Relaxed surfaces of InIrO4 (P21/c)

Miller indices refer to the conventional cell with roughly a = 5.7 Å, b = 4.7 Å, c = 5.6 Å, beta = 108.4°. A slab's termination, or an adsorbate's site, needn't be the most stable one. Unless it was free, the lattice is the bulk crystal's, which may come from another functional.

A (11-1) slab with H added as an adsorbate (1 H, 12 In, 12 Ir and 48 O atoms, net moment 1.2 μB), relaxed in r2SCAN with the first 42 atoms held:
73
Lattice="7.2583 0 0 -1.6297 11.8563 0 0 0 23.566" pbc="T T F"
O 5.125 3.092 5.935
O 0.681 9.021 5.935
O 6.115 5.752 6.049
O 1.671 11.68 6.049
O 6.034 0.338 6.94
O 1.59 6.266 6.94
O 2.388 2.461 7.074
O 0.192 3.587 7.139
Ir 5.621 4.358 7.147
O 5.202 8.389 7.074
O 3.006 9.515 7.139
Ir 1.177 10.286 7.147
In 4.223 1.406 7.231
O 3.814 5.16 7.18
In -0.221 7.335 7.231
O -0.63 11.088 7.18
In 0.569 1.395 7.282
Ir 1.998 4.376 7.33
In 3.384 7.323 7.282
Ir 4.812 10.304 7.33
O 5.054 2.961 8.432
O 0.609 8.889 8.432
O 6.252 5.708 8.59
O 1.808 11.636 8.59
O 2.019 4.478 9.186
O 4.833 10.406 9.186
O 0.34 1.381 9.336
O 3.155 7.309 9.336
O 3.019 1.822 10.346
O 5.833 7.75 10.346
O 5.269 0.655 10.524
In 1.215 2.869 10.533
In 4.844 2.869 10.533
O 4.419 5.083 10.542
Ir 2.622 5.833 10.533
Ir 6.251 5.833 10.533
O 0.825 6.583 10.524
In 0.4 8.797 10.533
In 4.029 8.797 10.533
O -0.025 11.011 10.542
Ir 1.807 11.761 10.533
Ir 5.436 11.761 10.533
O 6.67 3.917 10.711
O 2.227 9.846 10.719
O 2.081 4.363 11.735
O 4.901 10.287 11.728
O 0.418 1.254 11.879
O 3.24 7.183 11.87
O 3.443 0.032 12.476
O 6.245 5.912 12.477
O 0.19 8.751 12.642
O 4.646 2.78 12.651
Ir 0.435 1.347 13.735
Ir 3.222 7.278 13.732
In 1.818 4.341 13.789
Ir -0.427 7.252 13.798
O 5.053 8.041 13.836
In 1.04 10.264 13.83
In 4.697 10.253 13.779
O 5.875 0.566 13.889
Ir 4.068 1.374 13.919
O 2.241 2.144 13.912
In 5.443 4.313 13.924
O 1.388 6.526 13.853
O 0.034 3.237 14.032
O 2.875 9.196 14.02
O -0.783 11.325 14.141
O 3.599 5.402 14.154
O 6.348 5.882 15.018
O 1.943 11.834 15.02
O 0.079 8.647 15.145
O 4.547 2.623 15.159
H 0.218 8.295 16.03

A (11-1) slab with H added as an adsorbate (1 H, 12 In, 12 Ir and 48 O atoms, net moment 1 μB), relaxed in r2SCAN with the first 42 atoms held:
73
Lattice="7.2583 0 0 -1.6297 11.8563 0 0 0 23.566" pbc="T T F"
O 5.125 3.092 5.935
O 0.681 9.021 5.935
O 6.115 5.752 6.049
O 1.671 11.68 6.049
O 6.034 0.338 6.94
O 1.59 6.266 6.94
O 2.388 2.461 7.074
O 0.192 3.587 7.139
Ir 5.621 4.358 7.147
O 5.202 8.389 7.074
O 3.006 9.515 7.139
Ir 1.177 10.286 7.147
In 4.223 1.406 7.231
O 3.814 5.16 7.18
In -0.221 7.335 7.231
O -0.63 11.088 7.18
In 0.569 1.395 7.282
Ir 1.998 4.376 7.33
In 3.384 7.323 7.282
Ir 4.812 10.304 7.33
O 5.054 2.961 8.432
O 0.609 8.889 8.432
O 6.252 5.708 8.59
O 1.808 11.636 8.59
O 2.019 4.478 9.186
O 4.833 10.406 9.186
O 0.34 1.381 9.336
O 3.155 7.309 9.336
O 3.019 1.822 10.346
O 5.833 7.75 10.346
O 5.269 0.655 10.524
In 1.215 2.869 10.533
In 4.844 2.869 10.533
O 4.419 5.083 10.542
Ir 2.622 5.833 10.533
Ir 6.251 5.833 10.533
O 0.825 6.583 10.524
In 0.4 8.797 10.533
In 4.029 8.797 10.533
O -0.025 11.011 10.542
Ir 1.807 11.761 10.533
Ir 5.436 11.761 10.533
O 6.669 3.917 10.726
O 2.228 9.845 10.712
O 2.088 4.359 11.728
O 4.903 10.286 11.734
O 0.417 1.26 11.878
O 3.247 7.176 11.874
O 3.421 0.039 12.484
O 6.244 5.947 12.494
O 4.6 2.793 12.621
O 0.188 8.792 12.628
Ir 0.4 1.401 13.732
Ir 3.237 7.324 13.732
In 1.823 4.38 13.773
In 5.419 4.352 13.808
O 1.397 6.559 13.81
Ir -0.365 7.383 13.815
In 4.672 10.305 13.788
O 5.841 0.611 13.864
Ir 4.036 1.405 13.911
O 2.209 2.186 13.925
O 5.067 8.085 13.899
O 0.007 3.311 13.989
O 2.87 9.225 14.015
In 0.996 10.281 13.952
O 3.614 5.428 14.156
O -0.821 11.395 14.17
O 3.559 0.032 15.045
O 4.536 2.681 15.118
O 6.403 5.866 15.073
O 0.136 8.64 15.121
H 6.097 6.174 15.931

A (11-1) slab with OH added as an adsorbate (1 H, 12 In, 12 Ir and 49 O atoms, net moment 0.2 μB), relaxed in r2SCAN with the first 42 atoms held:
74
Lattice="7.2583 0 0 -1.6297 11.8563 0 0 0 23.566" pbc="T T F"
O 5.125 3.092 5.935
O 0.681 9.021 5.935
O 6.115 5.752 6.049
O 1.671 11.68 6.049
O 6.034 0.338 6.94
O 1.59 6.266 6.94
O 2.388 2.461 7.074
O 0.192 3.587 7.139
Ir 5.621 4.358 7.147
O 5.202 8.389 7.074
O 3.006 9.515 7.139
Ir 1.177 10.286 7.147
In 4.223 1.406 7.231
O 3.814 5.16 7.18
In -0.221 7.335 7.231
O -0.63 11.088 7.18
In 0.569 1.395 7.282
Ir 1.998 4.376 7.33
In 3.384 7.323 7.282
Ir 4.812 10.304 7.33
O 5.054 2.961 8.432
O 0.609 8.889 8.432
O 6.252 5.708 8.59
O 1.808 11.636 8.59
O 2.019 4.478 9.186
O 4.833 10.406 9.186
O 0.34 1.381 9.336
O 3.155 7.309 9.336
O 3.019 1.822 10.346
O 5.833 7.75 10.346
O 5.269 0.655 10.524
In 1.215 2.869 10.533
In 4.844 2.869 10.533
O 4.419 5.083 10.542
Ir 2.622 5.833 10.533
Ir 6.251 5.833 10.533
O 0.825 6.583 10.524
In 0.4 8.797 10.533
In 4.029 8.797 10.533
O -0.025 11.011 10.542
Ir 1.807 11.761 10.533
Ir 5.436 11.761 10.533
O 6.667 3.924 10.687
O 2.223 9.844 10.718
O 2.105 4.364 11.71
O 4.896 10.283 11.717
O 0.401 1.223 11.887
O 3.213 7.19 11.878
O 3.436 0.017 12.472
O 6.241 5.959 12.469
O 4.597 2.76 12.628
O 0.184 8.684 12.633
O 0.035 3.299 13.701
Ir 3.237 7.265 13.733
Ir 0.407 1.34 13.842
In 1.849 4.321 13.763
In 5.465 4.304 13.833
In 1.002 10.24 13.844
In 4.655 10.248 13.77
O 5.854 0.553 13.887
Ir 4.04 1.368 13.911
O 2.225 2.139 13.874
O 1.424 6.487 13.885
Ir -0.387 7.286 13.915
O 5.039 8.056 13.924
O 2.841 9.187 13.982
O 3.647 5.374 14.112
O -0.813 11.273 14.061
O 6.378 5.891 15.012
O 1.917 11.833 15.012
O 4.574 2.616 15.128
O 0.11 8.545 15.133
O 0.377 1.585 15.733
H 6.838 1.189 16.111

A (11-1) slab (12 In, 12 Ir and 48 O atoms), relaxed in RPBE:
72
Lattice="7.3892 0 0 -1.7502 12.0663 0 0 0 23.7846" pbc="T T F"
O 5.225 3.156 7.204
O 0.656 9.189 7.204
O 6.164 5.86 7.334
O 1.594 11.893 7.334
O 6.153 0.316 8.189
O 1.583 6.349 8.189
O 2.393 2.527 8.333
O 5.213 8.56 8.333
O 0.169 3.683 8.446
O 2.989 9.716 8.446
In 4.296 1.446 8.454
Ir 5.69 4.438 8.462
O 3.84 5.213 8.471
In -0.274 7.48 8.454
Ir 1.12 10.471 8.462
O -0.73 11.246 8.471
In 0.562 1.414 8.565
Ir 1.999 4.45 8.638
In 3.382 7.447 8.565
Ir 4.819 10.484 8.638
O 5.113 2.998 9.739
O 0.543 9.031 9.739
O 6.304 5.785 9.934
O 1.734 11.818 9.934
O 2.013 4.578 10.523
O 4.833 10.611 10.523
O 0.323 1.379 10.674
O 3.143 7.412 10.674
O 3.047 1.824 11.718
O 5.866 7.857 11.718
O 5.347 0.625 11.888
In 1.199 2.893 11.892
In 4.893 2.893 11.892
O 4.44 5.161 11.897
Ir 2.608 5.91 11.892
Ir 6.303 5.91 11.892
O 0.777 6.658 11.888
In 0.324 8.926 11.892
In 4.018 8.926 11.892
O -0.13 11.195 11.897
Ir 1.733 11.943 11.892
Ir 5.428 11.943 11.892
O 6.74 3.962 12.067
O 2.17 9.996 12.067
O 2.074 4.407 13.111
O 4.894 10.44 13.111
O 0.384 1.208 13.262
O 3.204 7.241 13.262
O 3.483 0.001 13.851
O 6.302 6.035 13.851
O 4.674 2.788 14.046
O 0.104 8.822 14.046
Ir 0.398 1.336 15.147
Ir 3.218 7.369 15.147
In 1.835 4.372 15.22
In 4.655 10.405 15.22
O 5.947 0.573 15.313
Ir 4.097 1.348 15.323
O 2.228 2.103 15.338
In 5.49 4.34 15.33
O 1.377 6.606 15.313
Ir -0.473 7.382 15.323
O 5.048 8.136 15.338
In 0.921 10.373 15.33
O 0.004 3.259 15.451
O 2.824 9.292 15.451
O 3.634 5.47 15.596
O -0.936 11.503 15.595
O 6.442 5.959 16.451
O 1.872 11.992 16.451
O 4.561 2.63 16.581
O -0.009 8.664 16.581

A (11-1) slab with O added as an adsorbate (12 In, 12 Ir and 49 O atoms, net moment 0.5 μB), relaxed in RPBE with the first 46 atoms held:
73
Lattice="7.3892 0 0 -1.7502 12.0663 0 0 0 23.7846" pbc="T T F"
O 5.225 3.156 5.954
O 0.656 9.189 5.954
O 6.164 5.86 6.084
O 1.594 11.893 6.084
O 6.153 0.316 6.939
O 1.583 6.349 6.939
O 2.393 2.527 7.083
O 5.213 8.56 7.083
In 4.296 1.446 7.204
O 0.169 3.683 7.196
Ir 5.69 4.438 7.212
O 3.84 5.213 7.221
In -0.274 7.48 7.204
O 2.989 9.716 7.196
Ir 1.12 10.471 7.212
O -0.73 11.246 7.221
In 0.562 1.414 7.315
In 3.382 7.447 7.315
Ir 1.999 4.45 7.388
Ir 4.819 10.484 7.388
O 5.113 2.998 8.489
O 0.543 9.031 8.489
O 6.304 5.785 8.684
O 1.734 11.818 8.684
O 2.013 4.578 9.273
O 4.833 10.611 9.273
O 0.323 1.379 9.424
O 3.143 7.412 9.424
O 3.047 1.824 10.468
O 5.866 7.857 10.468
O 5.347 0.625 10.638
In 1.199 2.893 10.642
In 4.893 2.893 10.642
O 4.44 5.161 10.647
Ir 2.608 5.91 10.642
Ir 6.303 5.91 10.642
O 0.777 6.658 10.638
In 0.324 8.926 10.642
In 4.018 8.926 10.642
O -0.13 11.195 10.647
Ir 1.733 11.943 10.642
Ir 5.428 11.943 10.642
O 6.74 3.962 10.817
O 2.17 9.996 10.817
O 2.074 4.407 11.861
O 4.894 10.44 11.861
O 3.188 7.244 12.013
O 0.342 1.184 12.066
O 6.295 6.04 12.596
O 1.737 12.054 12.589
O 4.635 2.779 12.783
O 0.111 8.784 12.798
O -0.018 3.302 13.946
Ir 3.203 7.344 13.897
O 5.915 0.522 14.034
O 2.212 2.112 13.984
In 1.825 4.34 13.954
In 4.615 10.396 13.958
Ir 0.368 1.314 14.11
Ir 4.069 1.335 14.053
In 5.487 4.308 14.075
O 1.369 6.58 14.079
Ir -0.487 7.36 14.081
O 5.03 8.118 14.087
In 0.898 10.355 14.078
O 2.799 9.273 14.196
O -0.954 11.418 14.232
O 3.627 5.445 14.327
O 6.416 5.945 15.202
O 1.813 11.997 15.184
O 4.558 2.599 15.311
O -0.022 8.632 15.336
O 0.337 1.444 15.861

A (11-1) slab with Cl added as an adsorbate (1 Cl, 12 In, 12 Ir and 48 O atoms, net moment 0.6 μB), relaxed in RPBE with the first 46 atoms held:
73
Lattice="7.3892 0 0 -1.7502 12.0663 0 0 0 23.7846" pbc="T T F"
O 5.225 3.156 5.954
O 0.656 9.189 5.954
O 6.164 5.86 6.084
O 1.594 11.893 6.084
O 6.153 0.316 6.939
O 1.583 6.349 6.939
O 2.393 2.527 7.083
O 5.213 8.56 7.083
In 4.296 1.446 7.204
O 0.169 3.683 7.196
Ir 5.69 4.438 7.212
O 3.84 5.213 7.221
In -0.274 7.48 7.204
O 2.989 9.716 7.196
Ir 1.12 10.471 7.212
O -0.73 11.246 7.221
In 0.562 1.414 7.315
In 3.382 7.447 7.315
Ir 1.999 4.45 7.388
Ir 4.819 10.484 7.388
O 5.113 2.998 8.489
O 0.543 9.031 8.489
O 6.304 5.785 8.684
O 1.734 11.818 8.684
O 2.013 4.578 9.273
O 4.833 10.611 9.273
O 0.323 1.379 9.424
O 3.143 7.412 9.424
O 3.047 1.824 10.468
O 5.866 7.857 10.468
O 5.347 0.625 10.638
In 1.199 2.893 10.642
In 4.893 2.893 10.642
O 4.44 5.161 10.647
Ir 2.608 5.91 10.642
Ir 6.303 5.91 10.642
O 0.777 6.658 10.638
In 0.324 8.926 10.642
In 4.018 8.926 10.642
O -0.13 11.195 10.647
Ir 1.733 11.943 10.642
Ir 5.428 11.943 10.642
O 6.74 3.962 10.817
O 2.17 9.996 10.817
O 2.074 4.407 11.861
O 4.894 10.44 11.861
O 0.355 1.207 12.034
O 3.188 7.245 12.013
O 6.297 6.038 12.596
O 1.735 12.051 12.594
O 4.645 2.775 12.787
O 0.11 8.79 12.797
O -0.012 3.287 13.948
Ir 3.205 7.345 13.897
O 5.914 0.542 14.047
Ir 0.368 1.31 14.03
O 2.221 2.096 14.002
In 1.83 4.339 13.963
In 4.613 10.394 13.964
Ir 4.069 1.339 14.062
In 5.49 4.311 14.077
O 1.371 6.583 14.08
Ir -0.485 7.362 14.081
O 5.031 8.118 14.086
In 0.9 10.359 14.073
O 2.798 9.273 14.202
O -0.959 11.438 14.228
O 3.63 5.447 14.329
O 6.423 5.944 15.2
O 1.823 11.996 15.187
O 4.545 2.613 15.314
O -0.024 8.64 15.331
Cl 0.366 1.496 16.332

A (11-1) slab with H added as an adsorbate (1 H, 12 In, 12 Ir and 48 O atoms, net moment 0.4 μB), relaxed in RPBE with the first 46 atoms held:
73
Lattice="7.3892 0 0 -1.7502 12.0663 0 0 0 23.7846" pbc="T T F"
O 5.225 3.156 5.954
O 0.656 9.189 5.954
O 6.164 5.86 6.084
O 1.594 11.893 6.084
O 6.153 0.316 6.939
O 1.583 6.349 6.939
O 2.393 2.527 7.083
O 5.213 8.56 7.083
In 4.296 1.446 7.204
O 0.169 3.683 7.196
Ir 5.69 4.438 7.212
O 3.84 5.213 7.221
In -0.274 7.48 7.204
O 2.989 9.716 7.196
Ir 1.12 10.471 7.212
O -0.73 11.246 7.221
In 0.562 1.414 7.315
In 3.382 7.447 7.315
Ir 1.999 4.45 7.388
Ir 4.819 10.484 7.388
O 5.113 2.998 8.489
O 0.543 9.031 8.489
O 6.304 5.785 8.684
O 1.734 11.818 8.684
O 2.013 4.578 9.273
O 4.833 10.611 9.273
O 0.323 1.379 9.424
O 3.143 7.412 9.424
O 3.047 1.824 10.468
O 5.866 7.857 10.468
O 5.347 0.625 10.638
In 1.199 2.893 10.642
In 4.893 2.893 10.642
O 4.44 5.161 10.647
Ir 2.608 5.91 10.642
Ir 6.303 5.91 10.642
O 0.777 6.658 10.638
In 0.324 8.926 10.642
In 4.018 8.926 10.642
O -0.13 11.195 10.647
Ir 1.733 11.943 10.642
Ir 5.428 11.943 10.642
O 6.74 3.962 10.817
O 2.17 9.996 10.817
O 2.074 4.407 11.861
O 4.894 10.44 11.861
O 0.386 1.208 12.013
O 3.212 7.241 12.004
O 3.493 0.001 12.608
O 6.296 5.992 12.608
O 4.687 2.795 12.811
O 0.111 8.848 12.816
Ir 0.404 1.339 13.896
Ir 3.199 7.375 13.894
In 1.802 4.392 13.968
O 1.337 6.634 14.039
Ir -0.529 7.351 13.975
O 5.056 8.125 14.009
In 4.649 10.423 13.964
O 5.948 0.581 14.073
Ir 4.095 1.359 14.075
O 2.235 2.109 14.074
In 5.476 4.339 14.139
In 0.944 10.398 14.066
O 0.004 3.232 14.251
O 2.835 9.293 14.261
O -0.93 11.511 14.328
O 3.594 5.491 14.368
O 6.404 5.964 15.203
O 1.874 11.999 15.211
O 4.541 2.635 15.352
O -0.07 8.775 15.385
H 0.298 8.374 16.191
